Relaxed structures from a DFT study of the bcc W(110) / about 10 Å of melt-quenched W2B / bcc W(110) junction

They can include metastable forms and reference structures, such as a clean host or a free molecule. Learned potentials proposed many of the starting structures, and made any amorphous part.

One of the parted halves (B22W104), relaxed in r2SCAN with the first 24 atoms held:
126
Lattice="8.9633 0 0 -4.4816 9.507 0 0 0 44" pbc="T T F"
W 1.058 0.786 34.356
W 5.54 0.786 34.356
W 3.299 2.37 34.356
W 7.78 2.37 34.356
W 1.058 3.954 34.356
W 5.54 3.954 34.356
W -1.183 5.539 34.356
W 3.299 5.539 34.356
W 1.058 7.123 34.356
W 5.54 7.123 34.356
W -1.183 8.708 34.356
W 3.299 8.708 34.356
W 3.299 0.786 36.596
W 7.78 0.786 36.596
W 1.058 2.37 36.596
W 5.54 2.37 36.596
W -1.183 3.954 36.596
W 3.299 3.954 36.596
W 1.058 5.539 36.596
W 5.54 5.539 36.596
W -1.183 7.123 36.596
W 3.299 7.123 36.596
W -3.424 8.708 36.596
W 1.058 8.708 36.596
B 0.951 2.779 17.061
B -1.909 8.67 17.079
B 3.836 6.393 17.279
B 0.73 5.666 17.368
W 0.081 9.365 17.497
W -0.662 4.046 17.817
W 2.539 4.416 17.817
W 1.897 7.384 17.792
W 2.39 1.381 17.877
W -0.134 0.981 17.985
W -1.089 6.745 17.953
W -3.727 8.042 18.11
W 4.578 2.679 18.199
W 5.5 5.291 18.214
B 0.987 2.965 18.822
B -1.686 8.741 18.83
W 6.48 0.879 18.919
B 6.538 3.201 18.921
B 3.669 6.605 18.972
B 4.019 0.974 19.581
W 0.875 5.21 19.734
B 2.219 7.077 19.829
W 0.195 8.231 20
B 8.427 0.437 20.205
W -0.652 2.552 20.256
W 2.551 2.826 20.425
W 1.736 0.3 20.462
W -1.829 4.803 20.471
W 4.084 5.038 20.451
W -2.41 7.252 20.508
W 5.335 2.644 20.847
W 4.007 7.945 20.855
B 4.105 0.693 21.335
W 6.519 0.319 21.525
B -0.46 6.311 21.472
B 2.349 4.712 21.709
W 1.693 6.829 21.92
B 5.581 4.558 22.107
W 0.334 4.205 22.268
W -0.042 1.163 22.465
W -0.46 8.306 22.634
W 6.936 2.987 22.942
W 2.539 1.216 23.033
W 4.281 6.134 22.986
W -3.096 8.336 23.033
W 3.705 3.502 23.062
W -1.913 5.868 23.268
B 2.069 5.088 23.43
W 3.272 8.652 23.747
W 5.148 1.109 23.767
B 2.276 6.698 23.999
W 0.702 3.006 24.547
B -1.295 4.091 24.838
W 0.342 5.747 24.905
W 0.937 0.495 25.316
W 7.393 1.664 25.279
W 5.489 3.964 25.267
W -1.147 8.811 25.295
W 5.386 7.086 25.416
W 3.243 2.32 25.528
W 3.176 5.406 25.486
W 1.43 8.079 25.478
B -1.881 5.603 25.672
B 5.031 0.777 26.016
B 3.658 8.743 26.011
B 1.569 4.038 26.202
W -1.118 3.972 27.215
W -1.161 7.067 27.463
W 1.019 2.34 27.572
W 5.544 2.376 27.604
W 5.538 5.516 27.592
W 3.231 0.762 27.656
W 7.783 0.769 27.705
W 3.327 3.939 27.712
W 1.114 5.619 27.668
W 3.283 7.156 27.659
W -3.443 8.658 27.654
W 0.978 8.807 27.819
W 7.782 2.394 29.843
W 1.041 3.948 29.841
W 5.572 3.959 29.837
W -1.178 5.53 29.795
W 1.051 0.775 29.883
W 5.524 0.824 29.931
W 3.283 2.369 29.892
W 3.315 5.539 29.894
W 1.046 7.122 29.912
W 5.553 7.105 29.859
W -1.215 8.692 29.885
W 3.295 8.705 29.92
W 3.291 0.783 32.12
W 7.779 0.795 32.118
W 1.051 2.371 32.103
W 5.543 2.383 32.109
W -1.177 3.959 32.091
W 3.3 3.953 32.103
W 1.051 5.534 32.107
W 5.548 5.537 32.101
W -1.187 7.113 32.1
W 3.301 7.121 32.115
W -3.425 8.704 32.113
W 1.052 8.708 32.126
